Trigonal PbMoF6 from first principles

PbMoF6 was modelled from SrMoF6 (R-3; itself a constructed crystal) by replacing Sr by Pb. The last r2SCAN run on this cell left a force of 0.07 eV/Å, so it isn't at rest in the electronic state that this run found. Relaxed with r2SCAN (GPAW) in place of r2SCAN (VASP), this cell has proportions that differ by 6%, so its geometry is uncertain. Relaxed with PBEsol (Quantum ESPRESSO) in place of PBEsol (VASP), this cell has proportions that differ by 7%, so its geometry is uncertain.

Method
The geometry is from r2SCAN (VASP, 520 eV cutoff) under symmetry constraints. Values from PBEsol (VASP) and the machine-learned potential CHGNet 0.3.0 follow a separate relaxation.

Computing times, on virtual CPUs of a shared Intel Xeon server
Method | k-points | One run
r2SCAN (VASP) | 8×8×8 | not given
r2SCAN (GPAW) | 8×8×8 | 6.7 min on 8 CPUs
PBEsol (VASP) | 8×8×8 | not given
CHGNet 0.3.0 | n/a | under 1 s on 1 CPU
One run is the wall time to compute the 8-atom cell from scratch, at fixed geometry with those k-points, plus any analysis of its bands, orbitals and charges, which differs between methods.

r2SCAN often misses the gap of magnetic compounds like this one. The spins were started parallel, and another order may lie lower.

Structure
data_PbMoF6
_symmetry_space_group_name_H-M 'R-3'
_symmetry_Int_Tables_number 148
_cell_length_a 5.424
_cell_length_b 5.424
_cell_length_c 15.646
_cell_angle_alpha 90
_cell_angle_beta 90
_cell_angle_gamma 120
loop_
_atom_site_label
_atom_site_fract_x
_atom_site_fract_y
_atom_site_fract_z
F1 0.0449 0.3642 0.2393
Pb1 0 0 0
Mo1 0 0 0.5

Stability
At 0 K, CHGNet 0.3.0 finds it unstable, with imaginary vibration in a supercell of 64 atoms (down to 34i cm⁻¹).

Properties
Property | Method and value
Formation energy (eV/atom) | r2SCAN gives −2.633, PBEsol gives −2.389
Spin moment per atom (μB) | r2SCAN gives 0.25, PBEsol gives 0.25
Volume per atom (Å³) | r2SCAN gives 16.61, PBEsol gives 17.60, CHGNet 0.3.0 gives 17.80
Bulk modulus (GPa) | CHGNet 0.3.0 gives 12

It has no band gap in r2SCAN, and the states at the Fermi level are mainly Mo d and F p. In Quantum ESPRESSO, PBEsol gives a volume per atom of 18.90 Å³ (while in VASP it gives 17.60 Å³). The hybrid HSE06 in the program VASP has no result, as it failed a test of convergence. PBEsol+DMFT in the program w2dynamics has no result, as its self-consistent loop didn't settle.